Relaxed structures from a DFT study of Zn on Sn's site in free-standing monolayer SnO

They can include metastable forms and reference structures, such as a clean host or a free molecule. Learned potentials proposed many of the starting structures, and made any amorphous part.

A slab (O50Sn49Zn, charge -1, net moment 1 μB), relaxed in HSE06:
100
Lattice="18.8887 0 0 0 18.8887 0 0 0 18" pbc="T T F"
Sn 1.752 1.745 7.823
Sn 16.955 1.844 7.788
Sn 16.84 16.827 7.756
Sn 1.857 16.922 7.782
Sn 5.596 1.835 7.909
Sn 9.531 1.973 7.928
Sn 13.336 1.966 7.89
Sn 5.512 5.525 7.9
Sn 1.831 5.626 7.909
Sn 9.399 5.592 7.892
Sn 13.33 5.756 7.888
Sn 17.111 5.771 7.905
Sn 9.312 9.288 7.869
Sn 5.621 9.397 7.89
Sn 13.177 9.389 7.89
Sn 17.101 9.548 7.93
Sn 1.972 9.551 7.926
Sn 13.067 13.087 7.887
Sn 9.406 13.19 7.891
Sn 16.955 13.165 7.89
Sn 1.971 13.31 7.885
Sn 5.789 13.313 7.883
Sn 13.169 16.976 7.893
Sn 5.766 17.104 7.902
Sn 9.537 17.128 7.933
O 18.764 16.777 8.73
O 16.812 18.747 8.741
O 17.029 3.846 8.938
O 0.032 13.26 8.948
O 3.851 16.997 8.947
O 1.805 18.732 8.939
O 13.281 0.044 8.969
O 3.642 1.777 8.992
O 18.759 1.794 8.959
O 7.579 1.936 8.991
O 1.775 3.666 8.971
O 13.371 3.918 9.044
O 7.425 5.531 8.989
O 11.375 5.694 8.955
O 15.245 5.827 9.049
O 5.542 7.434 8.996
O 1.93 7.618 8.998
O 11.197 9.294 8.98
O 15.135 9.487 8.976
O 9.323 11.19 8.957
O 5.738 11.362 8.96
O 14.95 13.076 8.978
O 3.944 13.343 9.023
O 13.062 14.981 8.975
O 5.844 15.227 9.037
O 9.488 15.164 8.971
O 5.691 0.043 9.143
O 9.581 0.157 9.114
O 15.176 1.946 9.099
O 11.484 2.03 9.062
O 5.528 3.659 9.119
O 3.647 5.562 9.125
O 0.044 5.721 9.149
O 9.32 7.405 9.093
O 13.25 7.593 9.137
O 17.136 7.712 9.095
O 7.442 9.302 9.091
O 3.83 9.496 9.142
O 0.135 9.604 9.095
O 13.067 11.191 9.101
O 2.033 11.483 9.086
O 11.187 13.091 9.125
O 7.626 13.246 9.146
O 16.838 14.959 9.077
O 1.957 15.135 9.099
O 14.968 16.844 9.075
O 7.696 17.151 9.098
O 9.481 3.812 9.162
O 17.02 11.381 9.173
O 11.374 17.057 9.167
Zn 18.735 18.716 9.811
Sn 18.833 15.173 10.137
Sn 15.198 18.826 10.145
Sn 7.607 0.109 10.244
Sn 11.471 0.106 10.236
Sn 3.612 3.63 10.21
Sn 18.834 3.623 10.167
Sn 7.492 3.734 10.222
Sn 11.447 3.872 10.212
Sn 15.235 3.851 10.191
Sn 7.425 7.411 10.201
Sn 3.736 7.517 10.222
Sn 11.286 7.494 10.199
Sn 0.098 7.635 10.242
Sn 15.194 7.65 10.222
Sn 11.182 11.181 10.2
Sn 7.531 11.275 10.197
Sn 15.043 11.296 10.214
Sn 3.895 11.443 10.21
Sn 0.087 11.473 10.234
Sn 14.976 14.985 10.187
Sn 11.29 15.074 10.217
Sn 3.866 15.201 10.186
Sn 7.656 15.199 10.221
Sn 3.616 18.815 10.168

A slab (O50Sn49Zn, charge -2), relaxed in r2SCAN+rVV10:
100
Lattice="18.7767 0 0 0 18.7767 0 0 0 18" pbc="T T F"
Sn 16.713 16.711 7.538
Sn 16.882 1.823 7.645
Sn 1.844 16.874 7.631
Sn 13.286 1.966 7.742
Sn 9.36 5.591 7.746
Sn 13.266 5.766 7.747
Sn 9.249 9.236 7.725
Sn 5.581 9.351 7.747
Sn 12.984 12.988 7.75
Sn 5.774 13.245 7.743
Sn 1.967 13.289 7.74
Sn 1.688 1.683 7.756
Sn 5.56 1.847 7.783
Sn 9.504 1.983 7.781
Sn 5.475 5.487 7.769
Sn 1.831 5.558 7.789
Sn 17.018 5.747 7.791
Sn 13.117 9.355 7.757
Sn 1.967 9.508 7.785
Sn 17.031 9.506 7.806
Sn 9.354 13.099 7.757
Sn 16.875 13.118 7.755
Sn 13.099 16.873 7.755
Sn 5.763 17.015 7.785
Sn 9.495 17.03 7.804
O 18.646 16.523 8.361
O 16.533 18.629 8.395
O 13.197 0.055 8.812
O 7.396 5.522 8.843
O 11.32 5.71 8.819
O 11.13 9.252 8.826
O 15.072 9.452 8.841
O 9.26 11.108 8.829
O 5.709 11.302 8.824
O 14.861 12.981 8.825
O 0.055 13.215 8.812
O 12.963 14.861 8.828
O 9.442 15.062 8.831
O 3.649 1.787 8.893
O 18.615 1.837 8.866
O 7.577 1.962 8.852
O 11.428 2.038 8.931
O 1.78 3.645 8.895
O 13.283 3.927 8.886
O 16.911 3.892 8.869
O 15.133 5.838 8.922
O 5.506 7.398 8.856
O 1.941 7.578 8.854
O 2.03 11.436 8.934
O 3.935 13.274 8.879
O 5.854 15.116 8.903
O 3.921 16.905 8.871
O 1.862 18.604 8.853
O 5.714 0.079 9.008
O 9.545 0.166 8.967
O 15.091 1.98 8.972
O 5.524 3.657 9.015
O 9.456 3.829 9.014
O 3.64 5.529 9.016
O 0.068 5.705 9.025
O 9.265 7.386 8.972
O 13.177 7.596 9.027
O 17.05 7.678 8.991
O 7.388 9.249 8.956
O 3.812 9.455 9.013
O 0.156 9.557 8.98
O 12.996 11.118 9.005
O 16.95 11.334 9.05
O 11.111 12.988 9.008
O 7.601 13.151 9.032
O 16.708 14.865 8.975
O 1.997 15.095 8.97
O 14.839 16.711 8.975
O 7.677 17.049 9.002
O 11.313 16.95 9.053
Sn 18.717 15.186 9.97
Sn 15.167 18.706 9.977
Sn 7.594 0.14 10.12
Sn 11.434 0.121 10.103
Sn 3.597 3.602 10.119
Sn 18.71 3.598 10.081
Sn 7.476 3.734 10.094
Sn 15.132 3.847 10.078
Sn 11.404 3.876 10.075
Sn 7.374 7.374 10.073
Sn 3.716 7.478 10.098
Sn 11.225 7.48 10.079
Sn 0.127 7.595 10.125
Sn 15.117 7.632 10.112
Sn 11.109 11.101 10.085
Sn 7.483 11.203 10.078
Sn 14.98 11.245 10.095
Sn 3.872 11.401 10.075
Sn 0.116 11.452 10.107
Sn 14.874 14.882 10.071
Sn 11.23 14.976 10.094
Sn 3.865 15.124 10.072
Sn 7.632 15.103 10.109
Sn 3.614 18.708 10.073
Zn 18.672 18.666 10.462

A slab (O50Sn49Zn, charge -2), relaxed in HSE06:
100
Lattice="18.8887 0 0 0 18.8887 0 0 0 18" pbc="T T F"
Sn 16.949 1.807 7.225
Sn 16.825 16.832 7.166
Sn 1.794 16.964 7.235
Sn 1.696 1.693 7.323
Sn 5.577 1.849 7.34
Sn 9.546 1.975 7.34
Sn 13.348 1.972 7.311
Sn 5.52 5.518 7.329
Sn 1.856 5.56 7.338
Sn 9.398 5.62 7.314
Sn 13.302 5.811 7.302
Sn 17.082 5.767 7.329
Sn 9.281 9.289 7.29
Sn 5.609 9.4 7.315
Sn 13.163 9.399 7.316
Sn 1.975 9.54 7.338
Sn 13.045 13.038 7.312
Sn 9.398 13.156 7.319
Sn 16.951 13.174 7.321
Sn 5.801 13.308 7.307
Sn 1.972 13.359 7.309
Sn 13.175 16.946 7.324
Sn 5.774 17.082 7.335
Sn 17.124 9.539 7.353
Sn 9.544 17.111 7.355
O 18.732 16.615 8.034
O 16.603 18.744 8.023
O 18.717 1.947 8.345
O 13.271 0.035 8.38
O 7.613 1.947 8.403
O 16.946 3.94 8.429
O 13.332 3.96 8.417
O 7.441 5.548 8.415
O 11.357 5.745 8.389
O 15.179 5.899 8.442
O 5.542 7.44 8.413
O 1.946 7.598 8.395
O 11.165 9.303 8.379
O 15.151 9.489 8.373
O 9.297 11.164 8.39
O 5.729 11.361 8.39
O 14.927 13.021 8.375
O 0.04 13.276 8.379
O 3.95 13.343 8.425
O 13.027 14.921 8.376
O 9.494 15.136 8.378
O 3.941 16.96 8.427
O 1.934 18.725 8.371
O 5.732 0.051 8.536
O 9.597 0.147 8.511
O 3.695 1.808 8.472
O 11.491 2.03 8.488
O 1.82 3.675 8.475
O 0.055 5.71 8.53
O 9.298 7.431 8.52
O 17.146 7.704 8.525
O 7.417 9.304 8.52
O 0.154 9.59 8.518
O 2.029 11.493 8.477
O 5.894 15.183 8.453
O 7.717 17.135 8.533
O 15.133 1.992 8.561
O 5.572 3.677 8.553
O 9.504 3.83 8.552
O 3.68 5.561 8.554
O 13.217 7.65 8.585
O 3.821 9.5 8.558
O 13.054 11.157 8.563
O 17.045 11.374 8.589
O 11.164 13.043 8.559
O 7.642 13.215 8.582
O 16.785 14.904 8.551
O 1.987 15.15 8.558
O 14.909 16.783 8.552
O 11.376 17.033 8.595
Sn 18.813 15.183 9.534
Sn 15.181 18.819 9.531
Sn 7.618 0.113 9.647
Sn 11.476 0.1 9.645
Sn 18.803 3.64 9.593
Sn 7.512 3.735 9.633
Sn 11.452 3.888 9.614
Sn 15.18 3.886 9.619
Sn 7.41 7.416 9.625
Sn 3.732 7.504 9.632
Sn 11.264 7.527 9.628
Sn 0.119 7.603 9.643
Sn 15.187 7.672 9.638
Sn 11.158 11.153 9.633
Sn 7.515 11.265 9.63
Sn 15.058 11.279 9.628
Sn 0.106 11.477 9.642
Sn 3.878 11.455 9.614
Sn 14.942 14.938 9.623
Sn 11.285 15.046 9.63
Sn 3.879 15.193 9.622
Sn 7.673 15.181 9.643
Sn 3.646 18.805 9.599
Sn 3.636 3.624 9.669
Zn 18.808 18.789 10.834

A slab (O50Sn49Zn, charge +2), relaxed in HSE06:
100
Lattice="18.8887 0 0 0 18.8887 0 0 0 18" pbc="T T F"
Sn 13.072 1.958 7.47
Sn 13.084 16.905 7.468
Sn 1.923 2.18 7.701
Sn 1.906 16.722 7.701
Sn 9.192 1.74 7.833
Sn 17.118 2.411 7.786
Sn 17.141 16.488 7.79
Sn 9.188 17.107 7.841
Sn 5.456 1.9 7.884
Sn 9.496 5.429 7.874
Sn 13.185 5.616 7.89
Sn 5.748 5.666 7.897
Sn 5.888 9.444 7.927
Sn 9.54 9.457 7.883
Sn 13.028 9.453 7.933
Sn 5.705 13.216 7.897
Sn 13.224 13.279 7.888
Sn 9.487 13.473 7.869
Sn 5.427 16.975 7.886
O 17.129 0.016 7.98
Sn 1.893 5.968 8.019
Sn 1.875 12.892 8.027
Sn 16.937 5.954 8.113
Sn 1.942 9.424 8.132
Sn 16.963 12.916 8.122
Sn 16.859 9.429 8.185
O 13.722 18.874 8.362
O 1.913 0.023 8.453
O 11.382 1.625 8.644
O 11.396 17.211 8.655
Zn 0.02 0.015 8.886
O 0.004 2.047 8.871
O 9.563 7.366 8.879
O 9.559 11.558 8.888
O 13.474 15.468 8.947
O 0.016 16.877 8.879
O 7.326 1.755 9.018
O 13.422 3.402 8.953
O 1.848 4.041 9.018
O 12.96 7.492 8.977
O 12.983 11.411 8.988
O 7.64 13.418 9.045
O 1.824 14.846 8.988
O 7.31 17.093 9.005
Sn 15.52 -0.002 9.139
O 3.582 2.045 9.063
O 9.429 3.431 9.106
O 5.604 3.783 9.074
O 11.383 5.301 9.093
O 7.678 5.478 9.074
O 3.865 5.825 9.062
O 5.944 7.53 9.063
O 4.042 9.43 9.094
O 5.917 11.358 9.066
O 3.824 13.045 9.08
O 11.407 13.598 9.062
O 5.551 15.097 9.082
O 9.423 15.431 9.141
O 3.545 16.856 9.076
O 5.31 18.878 9.058
O 17.006 4.09 9.211
O 14.907 5.715 9.177
O 18.88 5.938 9.223
O 14.786 9.44 9.198
O 18.814 9.417 9.221
O 7.825 9.458 9.162
O 14.954 13.161 9.181
O 17.043 14.802 9.197
O 9.312 18.861 9.212
O 11.199 9.462 9.295
O 0.002 12.926 9.267
O 1.99 7.703 9.442
O 1.979 11.137 9.443
O 15.83 1.853 9.526
O 16.786 7.647 9.467
O 16.806 11.207 9.466
O 15.865 17.04 9.536
Sn 11.259 18.871 10.014
Sn 3.39 0.006 10.062
Sn 11.387 3.468 10.13
Sn 11.397 15.405 10.132
Sn 7.496 3.658 10.245
Sn 3.733 3.908 10.232
Sn 7.758 7.465 10.211
Sn 11.239 7.461 10.246
Sn 7.742 11.44 10.205
Sn 11.247 11.461 10.242
Sn 3.693 14.978 10.234
Sn 7.464 15.212 10.246
Sn 15.088 3.817 10.338
Sn 0.063 3.939 10.269
Sn 4.019 7.605 10.335
Sn 4.002 11.258 10.341
Sn 0.073 14.94 10.276
Sn 15.121 15.068 10.337
Sn 7.224 18.87 10.262
Sn 14.802 7.571 10.384
Sn 14.82 11.306 10.387
Sn 0.008 7.658 10.52
Sn 0.009 11.181 10.532

A slab (O50Sn49Zn, charge +2), relaxed in HSE06:
100
Lattice="18.8887 0 0 0 18.8887 0 0 0 18" pbc="T T F"
Sn 1.569 16.673 7.253
Sn 6.09 17.129 7.473
Sn 16.587 16.722 7.78
O 3.807 16.886 7.829
Sn 5.708 1.897 7.888
Sn 1.739 2.007 7.911
Sn 16.945 2.065 7.873
Sn 1.993 13.16 8.044
Sn 9.796 17.184 8.036
Sn 9.694 1.986 8.08
Sn 13.406 2.072 8.057
Sn 9.274 5.528 8.13
Sn 13.309 5.809 8.066
Sn 9.161 9.291 8.126
Sn 13.12 9.346 8.088
Sn 13.024 13.024 8.072
Sn 16.865 13.007 8.066
Sn 9.429 13.216 8.053
Sn 5.812 13.274 8.056
Sn 13.217 16.98 8.095
Sn 17.263 5.921 8.191
Sn 17.186 9.544 8.242
Sn 5.461 5.511 8.277
Sn 5.611 9.394 8.315
Sn 1.939 5.77 8.35
Sn 2.118 9.54 8.393
O 1.722 18.428 8.474
O 16.74 18.782 8.639
O 18.552 16.731 8.658
O 5.499 18.795 8.815
O 7.547 1.797 8.942
O 1.911 15.25 8.897
O 5.855 15.547 8.944
O 7.829 17.289 8.94
O 18.824 1.71 9.03
O 13.421 0.118 9.132
O 17.179 3.92 9.128
O 11.266 5.676 9.095
O 9.234 11.278 9.147
O 0.1 13.231 9.073
O 13.09 14.955 9.148
O 9.582 15.269 9.099
Zn 18.691 18.652 9.093
O 15.264 2.089 9.25
O 1.81 3.705 9.231
O 15.336 5.909 9.193
O 11.046 9.252 9.177
O 15.133 9.45 9.155
O 14.898 12.959 9.167
O 16.794 14.816 9.203
O 3.294 1.502 9.324
O 11.604 2.089 9.254
O 5.393 3.392 9.339
O 13.411 4.036 9.28
O 9.143 7.339 9.298
O 12.988 11.106 9.323
O 5.706 11.5 9.271
O 11.174 13.091 9.341
O 7.588 13.447 9.276
O 4.015 13.653 9.287
O 15.014 16.816 9.308
O 9.712 0.237 9.375
O 9.438 3.694 9.4
O 7.3 5.358 9.395
O 5.575 7.422 9.36
O 13.183 7.571 9.383
O 2.212 11.567 9.442
O 11.511 17.128 9.429
Sn 3.567 18.421 9.352
O 2.051 7.653 9.534
O 17.245 7.784 9.481
O 0.269 9.679 9.487
O 17.044 11.361 9.496
Sn 3.856 15.629 9.528
O 3.723 5.519 9.628
O 0.145 5.778 9.614
O 7.395 9.382 9.554
O 3.943 9.528 9.725
Sn 18.761 15.157 10.115
Sn 15.284 0.014 10.229
Sn 7.742 0.07 10.249
Sn 7.689 15.395 10.233
Sn 7.482 3.533 10.447
Sn 18.87 3.716 10.444
Sn 11.468 3.918 10.426
Sn 15.288 3.975 10.384
Sn 11.192 7.462 10.397
Sn 11.117 11.159 10.414
Sn 14.959 14.899 10.384
Sn 11.334 15.071 10.424
Sn 11.627 0.178 10.476
Sn 3.614 3.486 10.547
Sn 15.168 7.665 10.462
Sn 14.972 11.219 10.453
Sn 7.549 11.391 10.491
Sn 0.095 11.543 10.546
Sn 7.422 7.378 10.577
Sn 3.977 11.51 10.641
Sn 3.854 7.499 10.747
Sn 0.143 7.718 10.711

A slab (O50Sn49Zn, charge +1, net moment 1 μB), relaxed in HSE06:
100
Lattice="18.8887 0 0 0 18.8887 0 0 0 18" pbc="T T F"
Sn 1.866 1.842 7.745
Sn 16.856 1.983 7.677
Sn 16.854 16.683 7.688
Sn 2.066 16.953 7.712
Sn 13.212 2.041 7.844
Sn 5.735 1.918 7.924
Sn 5.528 5.537 7.919
Sn 1.777 5.586 7.92
Sn 9.459 5.683 7.925
Sn 17.057 5.84 7.919
Sn 13.366 5.869 7.926
Sn 5.532 9.324 7.915
Sn 9.31 9.295 7.895
Sn 13.243 9.483 7.95
Sn 13.072 13.022 7.926
Sn 9.317 13.107 7.915
Sn 17.035 13.191 7.932
Sn 2.037 13.336 7.903
Sn 5.742 13.261 7.898
Sn 12.989 16.79 7.862
Sn 5.863 17.163 7.911
Sn 9.558 2.039 7.958
Sn 1.918 9.505 7.982
Sn 17.182 9.599 8.01
Sn 9.485 17.066 7.964
O 18.832 16.817 8.587
O 18.645 1.777 8.795
O 16.886 3.797 8.833
O 16.801 18.591 8.751
O 13.18 18.878 8.849
O 3.72 1.832 8.904
O 3.93 17.121 8.935
O 1.831 18.81 8.881
O 15.113 1.807 9.046
O 1.724 3.582 9.031
O 13.416 3.92 8.99
O 7.477 5.596 8.977
O 11.481 5.782 9.019
O 1.838 7.507 9.013
O 11.244 9.369 8.985
O 9.25 11.148 9.036
O 5.636 11.281 8.966
O 15.032 13.113 8.994
O 0.114 13.401 9.014
O 13.024 14.896 9.035
O 9.407 15.084 9.002
O 5.84 15.26 8.993
O 14.838 16.819 9.007
O 9.613 0.157 9.088
O 7.684 2.012 9.071
O 11.495 2.062 9.128
O 3.594 5.485 9.108
O 5.474 7.379 9.08
O 17.164 7.718 9.128
O 7.381 9.245 9.068
O 15.246 9.584 9.054
O 2.02 11.506 9.075
O 11.136 13.027 9.106
O 3.946 13.36 9.11
O 16.864 15.054 9.109
O 2.059 15.249 9.073
O 5.778 0.138 9.192
O 5.603 3.704 9.184
O 9.563 3.912 9.199
O 18.836 5.6 9.178
O 15.252 5.865 9.176
O 9.381 7.462 9.176
O 13.334 7.71 9.191
O 3.721 9.416 9.214
O 13.134 11.244 9.241
O 17.148 11.47 9.233
O 7.519 13.18 9.194
O 11.313 16.964 9.219
O 7.709 17.166 9.186
Zn 18.768 18.735 9.152
O 0.169 9.592 9.278
Sn 15.036 18.754 9.774
Sn 3.729 0.026 10.145
Sn 18.758 3.599 10.126
Sn 0.063 15.254 10.103
Sn 11.414 0.072 10.24
Sn 3.647 3.631 10.23
Sn 15.193 3.898 10.196
Sn 7.424 7.424 10.243
Sn 7.439 11.202 10.234
Sn 14.966 14.945 10.209
Sn 3.942 15.258 10.2
Sn 7.67 0.15 10.307
Sn 7.561 3.831 10.277
Sn 11.477 3.945 10.257
Sn 3.668 7.443 10.272
Sn 0.082 7.585 10.323
Sn 11.335 7.589 10.259
Sn 15.233 7.736 10.309
Sn 11.159 11.178 10.261
Sn 3.856 11.4 10.257
Sn 15.125 11.358 10.298
Sn 0.166 11.523 10.322
Sn 11.205 14.96 10.262
Sn 7.6 15.144 10.26

A slab (O50Sn49Zn, charge +1, net moment 1 μB), relaxed in HSE06:
100
Lattice="18.8887 0 0 0 18.8887 0 0 0 18" pbc="T T F"
Sn 2.168 1.85 7.71
Sn 2.108 16.843 7.707
Sn 16.992 1.899 7.773
Sn 17.131 5.511 7.838
Sn 1.963 5.684 7.833
Sn 9.527 9.386 7.85
Sn 5.735 13.112 7.841
Sn 1.775 13.276 7.84
Sn 5.733 1.847 7.875
Sn 9.285 1.994 7.931
Sn 13.03 1.975 7.917
Sn 13.245 5.581 7.87
Sn 5.566 5.82 7.868
Sn 9.323 5.76 7.885
Sn 13.37 9.259 7.86
Sn 17.049 9.367 7.897
Sn 1.719 9.539 7.894
Sn 5.577 9.565 7.857
Sn 9.623 13.073 7.866
Sn 13.277 13.16 7.886
Sn 16.845 13.274 7.893
Sn 5.879 16.824 7.856
Sn 9.458 16.952 7.931
Sn 13.02 17.158 7.926
Sn 16.808 17.108 8.086
O 0.214 1.853 8.69
O 18.799 16.925 8.658
O 15.052 1.898 8.901
O 2.126 3.697 8.854
O 5.603 3.842 8.906
O 11.284 5.681 8.943
O 7.562 9.51 8.898
O 13.374 11.176 8.943
O 7.713 13.038 8.929
O 3.72 13.214 8.892
O 3.961 16.79 8.893
O 2.061 18.667 8.874
O 9.339 0.036 8.998
O 0.137 5.479 9.03
O 15.238 5.491 8.965
O 17.133 7.378 8.958
O 1.802 7.604 8.97
O 11.493 9.28 8.979
O 3.579 9.619 8.995
O 16.931 11.381 8.963
O 1.658 11.493 9.048
O 18.684 13.436 9.02
O 9.584 14.949 9.014
O 13.191 15.223 8.956
O 16.724 15.3 9.042
O 14.958 17.275 9.026
O 5.794 18.728 8.962
O 17.04 0.053 9.058
O 3.912 1.743 9.082
O 11.116 2.036 9.106
O 17.107 3.596 9.06
O 9.249 3.943 9.091
O 3.754 5.785 9.128
O 7.377 5.85 9.059
O 13.359 7.378 9.091
O 9.416 7.591 9.12
O 5.527 7.78 9.056
O 15.252 9.277 9.11
O 9.644 11.201 9.075
O 11.525 13.108 9.124
O 5.818 14.902 9.063
O 1.88 15.143 9.071
O 13.017 0.175 9.178
O 7.466 1.938 9.194
O 13.161 3.781 9.15
O 18.792 9.472 9.219
O 5.632 11.353 9.156
O 15.029 13.258 9.214
O 7.676 16.825 9.167
O 11.243 17.055 9.201
Zn 0.149 18.855 9.243
Sn 0.19 3.574 10.072
Sn 18.86 15.256 10.101
Sn 3.879 18.715 10.118
Sn 14.978 0.194 10.219
Sn 15.154 3.714 10.186
Sn 3.834 3.773 10.167
Sn 7.4 3.913 10.23
Sn 11.198 3.896 10.242
Sn 15.244 7.366 10.2
Sn 0.024 7.454 10.216
Sn 11.378 7.486 10.202
Sn 3.673 7.7 10.206
Sn 7.47 7.699 10.2
Sn 11.501 11.167 10.199
Sn 15.131 11.227 10.224
Sn 7.639 11.267 10.183
Sn 3.67 11.424 10.189
Sn 18.749 11.43 10.236
Sn 7.689 14.897 10.213
Sn 3.865 15.009 10.152
Sn 11.369 15.05 10.236
Sn 14.925 15.161 10.244
Sn 7.544 18.836 10.25
Sn 11.139 0.114 10.293

A slab (O50Sn49Zn), relaxed in HSE06:
100
Lattice="18.8887 0 0 0 18.8887 0 0 0 18" pbc="T T F"
Sn 16.901 1.93 7.745
Sn 16.776 16.761 7.748
Sn 1.921 16.862 7.749
Sn 1.811 1.815 7.761
Sn 5.625 1.836 7.889
Sn 9.535 1.968 7.926
Sn 13.314 1.987 7.876
Sn 5.524 5.527 7.888
Sn 9.389 5.587 7.886
Sn 1.843 5.66 7.892
Sn 13.312 5.77 7.877
Sn 17.11 5.814 7.884
Sn 9.301 9.288 7.861
Sn 5.62 9.397 7.887
Sn 13.165 9.383 7.886
Sn 17.104 9.549 7.934
Sn 1.981 9.552 7.93
Sn 13.055 13.068 7.882
Sn 16.938 13.128 7.888
Sn 9.403 13.186 7.884
Sn 1.984 13.288 7.882
Sn 5.796 13.312 7.875
Sn 13.147 16.958 7.883
Sn 5.797 17.097 7.879
Sn 9.549 17.131 7.93
O 16.813 18.739 8.727
O 18.739 16.791 8.754
O 18.749 1.795 8.895
O 1.773 3.667 8.938
O 17.029 3.853 8.893
O 11.363 5.69 8.95
O 3.838 16.99 8.896
O 1.799 18.724 8.869
O 13.296 0.047 8.962
O 3.637 1.774 8.959
O 7.575 1.917 8.983
O 13.374 3.929 9.038
O 7.42 5.519 8.994
O 15.253 5.838 9.03
O 5.541 7.427 8.991
O 1.932 7.612 8.999
O 11.185 9.29 8.976
O 15.135 9.479 8.972
O 9.314 11.192 8.953
O 5.733 11.37 8.954
O 14.947 13.063 8.981
O 0.03 13.262 8.955
O 3.946 13.358 9.021
O 13.064 14.974 8.972
O 5.847 15.244 9.034
O 9.492 15.172 8.966
O 5.671 0.033 9.141
O 9.591 0.16 9.132
O 11.494 2.031 9.065
O 15.176 1.955 9.085
O 5.528 3.645 9.108
O 3.647 5.554 9.114
O 9.306 7.401 9.085
O 13.241 7.589 9.143
O 17.151 7.714 9.101
O 7.433 9.304 9.097
O 0.148 9.605 9.109
O 13.061 11.181 9.106
O 2.04 11.488 9.096
O 11.184 13.088 9.125
O 7.623 13.257 9.146
O 16.832 14.944 9.067
O 1.945 15.133 9.098
O 14.966 16.836 9.063
O 7.7 17.165 9.083
O 9.477 3.798 9.165
O 0.047 5.711 9.151
O 3.832 9.494 9.157
O 17.025 11.372 9.19
O 11.386 17.062 9.175
Zn 18.741 18.729 9.235
Sn 18.836 3.677 10.127
Sn 18.831 15.117 10.12
Sn 3.655 18.816 10.124
Sn 15.151 18.839 10.11
Sn 7.616 0.104 10.25
Sn 11.469 0.109 10.247
Sn 3.625 3.639 10.196
Sn 7.493 3.727 10.225
Sn 11.438 3.879 10.217
Sn 15.227 3.882 10.177
Sn 7.424 7.411 10.205
Sn 3.747 7.515 10.228
Sn 11.268 7.493 10.201
Sn 15.185 7.652 10.225
Sn 11.17 11.174 10.204
Sn 7.529 11.276 10.2
Sn 15.029 11.278 10.224
Sn 3.907 11.441 10.22
Sn 14.956 14.96 10.187
Sn 11.286 15.062 10.221
Sn 3.884 15.2 10.178
Sn 7.664 15.201 10.221
Sn 0.106 7.644 10.255
Sn 0.093 11.459 10.251

A slab (O50Sn49Zn), relaxed in HSE06:
100
Lattice="18.8887 0 0 0 18.8887 0 0 0 18" pbc="T T F"
Sn 1.911 1.989 7.734
Sn 17.056 2.07 7.73
Sn 1.855 16.778 7.73
Sn 16.955 16.853 7.735
Sn 5.535 1.811 7.86
Sn 9.4 1.788 7.913
Sn 13.321 1.939 7.863
Sn 9.365 5.501 7.877
Sn 5.674 5.644 7.878
Sn 13.168 5.592 7.877
Sn 1.952 5.847 7.899
Sn 17.064 5.817 7.896
Sn 9.446 9.413 7.865
Sn 13.084 9.354 7.89
Sn 16.917 9.416 7.945
Sn 1.969 9.509 7.941
Sn 5.809 9.508 7.887
Sn 16.905 13.05 7.898
Sn 1.856 13.08 7.892
Sn 13.162 13.233 7.879
Sn 5.774 13.282 7.875
Sn 9.527 13.357 7.879
Sn 5.604 16.955 7.859
Sn 9.489 17.14 7.91
Sn 13.325 17.084 7.86
O 16.989 0.029 8.636
O 1.894 18.796 8.645
O 0.057 1.947 8.936
O 1.909 3.906 8.921
O 9.388 7.43 8.946
O 9.504 11.395 8.923
O 18.827 16.879 8.917
O 13.443 0.096 9.037
O 7.403 1.759 8.992
O 11.397 1.848 8.959
O 3.636 1.887 9.048
O 15.28 2.045 8.973
O 5.573 3.709 9.001
O 17.132 3.939 8.99
O 11.227 5.498 9.025
O 15.115 5.696 8.968
O 5.782 7.575 8.984
O 18.886 9.474 8.999
O 13.073 11.289 8.977
O 5.851 11.437 9.043
O 18.801 13.046 9.027
O 3.833 13.192 8.953
O 1.796 14.93 9.023
O 16.943 14.957 8.961
O 13.252 15.18 8.99
O 3.654 16.819 8.957
O 15.215 16.972 9.041
O 7.514 17.074 8.977
O 11.464 17.169 9.006
O 5.452 18.803 9.038
O 9.355 3.591 9.103
O 13.256 3.767 9.114
O 7.513 5.535 9.094
O 3.833 5.753 9.081
O 0.092 5.856 9.072
O 13.078 7.425 9.055
O 11.233 9.357 9.123
O 14.925 9.36 9.059
O 3.965 9.54 9.05
O 7.66 9.469 9.123
O 14.993 13.139 9.07
O 11.339 13.327 9.131
O 7.703 13.362 9.059
O 5.696 15.118 9.098
O 9.536 15.311 9.061
O 9.443 0.029 9.232
O 16.963 7.619 9.191
O 2.012 7.714 9.159
O 16.853 11.215 9.173
O 1.946 11.304 9.202
Zn 18.884 18.857 9.206
Sn 15.346 0.063 10.076
Sn 0.079 3.833 10.139
Sn 18.811 15.03 10.14
Sn 3.547 18.797 10.075
Sn 11.457 0.067 10.224
Sn 7.45 3.649 10.21
Sn 11.314 3.678 10.213
Sn 3.727 3.794 10.179
Sn 15.207 3.848 10.179
Sn 11.219 7.425 10.2
Sn 7.593 7.505 10.2
Sn 15.003 7.508 10.23
Sn 3.921 7.639 10.231
Sn 11.279 11.338 10.202
Sn 14.937 11.259 10.233
Sn 3.916 11.385 10.223
Sn 7.691 11.416 10.2
Sn 3.735 15.028 10.174
Sn 15.108 15.081 10.182
Sn 7.609 15.214 10.211
Sn 11.407 15.247 10.21
Sn 7.433 18.859 10.225
Sn 0.044 7.658 10.27
Sn 18.845 11.272 10.265
